Relaxed point defects in Hg3CdSe4 (Pmn21)

Each is one defect in a periodic cell, named by the atoms that it adds and removes. Nearby atoms may have rearranged, and its site needn't be the most stable one. Unless it was free, the lattice is the bulk crystal's, which may come from another functional.

One interstitial H atom (Cd6HHg18Se24, charge +1), loosely relaxed in HSE06:
49
Lattice="0 7.5554 -7.1371 8.7254 0 -7.1371 -8.7254 -7.5554 -7.1371" pbc="T T T"
Hg 2.259 2.592 -17.918
Cd 0.013 -1.235 -17.792
Se -2.19 -2.484 -17.008
Se 0.012 1.331 -17.04
Hg -0.012 1.873 -14.51
Hg -2.428 -2.601 -14.404
Hg 2.431 -2.611 -14.434
Hg -0.015 -6.347 -14.309
Cd -4.379 1.19 -14.314
Cd 4.363 1.225 -14.313
Hg 6.563 5 -14.274
Se -2.222 -5.085 -13.439
Se -4.435 -1.283 -13.379
Se -2.238 2.474 -13.337
Se 2.212 2.476 -13.337
Se -0.01 -1.72 -13.241
H 0.04 -3.125 -12.793
Hg -2.198 -4.952 -10.798
Hg -6.507 -5.03 -10.734
Hg -4.279 -1.198 -10.72
Hg 6.58 2.532 -10.741
Hg 4.358 6.365 -10.743
Cd 0.003 -1.18 -10.591
Hg 4.344 -1.208 -10.637
Hg -2.135 2.589 -10.632
Hg 2.209 2.597 -10.627
Se -6.511 -2.477 -9.888
Se -4.332 -6.251 -9.817
Se -2.169 -2.489 -9.771
Se 2.172 -2.491 -9.79
Se -4.349 1.305 -9.819
Se 0.019 1.309 -9.784
Se 4.376 1.311 -9.803
Se -2.173 5.102 -9.804
Se 2.181 5.109 -9.798
Hg 2.22 -2.551 -7.122
Hg -2.211 -2.542 -7.092
Hg -0.032 1.181 -7.098
Cd 4.32 1.212 -7.145
Hg 2.089 4.977 -7.135
Se -6.524 -5.079 -6.295
Se 4.372 -1.283 -6.258
Se -2.204 2.484 -6.265
Se 2.16 2.471 -6.257
Se 0.008 -1.324 -6.223
Se -4.353 -1.248 -6.199
Se -0.021 6.292 -6.188
Cd 0.011 -1.218 -3.566
Se 0.018 1.293 -2.69

One interstitial H atom (Cd6HHg18Se24, atomic moments summing to 0.6 μB), loosely relaxed in HSE06:
49
Lattice="0 7.5554 -7.1371 8.7254 0 -7.1371 -8.7254 -7.5554 -7.1371" pbc="T T T"
Cd 0.016 -1.205 -17.885
Hg 2.264 2.651 -17.469
Se -2.148 -2.468 -17.01
Se 0.04 1.272 -16.922
Hg 2.21 -1.868 -14.479
Hg -0.154 -6.451 -14.401
Hg -2.195 -2.675 -14.383
Cd -4.25 1.176 -14.323
Hg 6.512 4.962 -14.267
Hg -0.052 1.204 -14.246
Cd 4.429 1.218 -14.237
Se -2.192 -5.118 -13.375
Se -4.316 -1.333 -13.443
Se -0.059 -1.336 -13.355
Se 2.202 2.43 -13.401
Se -2.184 2.49 -13.339
H -6.546 0.666 -12.555
Hg -4.346 -1.203 -10.795
Hg -6.464 -5.06 -10.655
Hg -2.075 -4.967 -10.699
Cd 0.029 -1.191 -10.689
Hg 2.24 2.584 -10.729
Hg 6.565 2.576 -10.744
Hg 4.381 6.352 -10.713
Hg 4.405 -1.175 -10.641
Hg -2.136 2.589 -10.635
Se -6.534 -2.463 -9.874
Se -2.162 -2.451 -9.869
Se -4.275 -6.246 -9.811
Se 2.192 -2.382 -9.757
Se -4.298 1.264 -9.769
Se 0.05 1.308 -9.835
Se 4.395 1.336 -9.795
Se -2.156 5.101 -9.805
Se 2.194 5.092 -9.835
Hg -2.119 -2.621 -7.236
Hg 0.065 1.185 -7.179
Hg 2.194 4.956 -7.172
Hg 2.166 -2.583 -7.052
Cd 4.336 1.213 -7.136
Se -2.129 2.458 -6.266
Se -0.002 6.204 -6.26
Se -4.275 -1.303 -6.209
Se -0.015 -1.304 -6.228
Se 4.363 -1.292 -6.246
Se 2.198 2.477 -6.207
Se -6.545 -5.532 -6.004
Cd 0.024 -1.228 -3.567
Se 0.016 1.294 -2.728

One interstitial H atom (Cd6HHg18Se24, charge -1), relaxed in HSE06:
49
Lattice="0 7.5554 -7.1371 8.7254 0 -7.1371 -8.7254 -7.5554 -7.1371" pbc="T T T"
Cd -0.104 -1.263 -17.832
Hg 2.413 2.684 -17.589
Se -2.232 -2.536 -17.005
Se 0.086 1.283 -16.96
Hg -2.065 -2.654 -14.341
Cd -4.327 1.144 -14.297
Hg -0.038 1.182 -14.3
Hg 6.615 4.983 -14.29
Hg 0.122 -6.358 -14.222
Cd 4.397 1.281 -14.229
Hg 2.304 -2.601 -14.082
Se -4.172 -1.363 -13.462
Se -2.087 -5.131 -13.356
Se 0.049 -1.309 -13.36
Se -2.179 2.497 -13.387
Se 2.184 2.487 -13.392
H -6.205 0.394 -12.2
Hg -5.78 -0.809 -11.12
Hg -6.406 -5.061 -10.791
Hg -1.975 -4.832 -10.652
Cd -0.142 -1.256 -10.7
Hg 4.367 -1.174 -10.74
Hg 2.265 2.521 -10.73
Hg 6.693 2.503 -10.715
Hg -2.164 2.574 -10.704
Hg 4.335 6.385 -10.717
Se -2.391 -2.37 -9.927
Se 0.038 1.286 -9.854
Se 2.168 5.057 -9.871
Se -4.242 -6.24 -9.825
Se 2.137 -2.358 -9.784
Se 4.438 1.314 -9.779
Se -2.186 5.094 -9.822
Se -4.255 1.272 -9.715
Se -6.715 -2.654 -9.648
Hg -2.114 -2.621 -7.358
Hg 0.06 1.197 -7.196
Hg 2.353 5.088 -7.205
Hg 2.193 -2.523 -7.088
Cd 4.429 1.231 -7.106
Se 4.411 -1.295 -6.258
Se 2.236 2.501 -6.301
Se -0.016 -1.296 -6.239
Se -4.252 -1.249 -6.243
Se -2.106 2.472 -6.239
Se 0.06 6.207 -6.243
Se -6.437 -5.096 -6.129
Cd -0.009 -1.232 -3.576
Se 0.106 1.251 -2.65
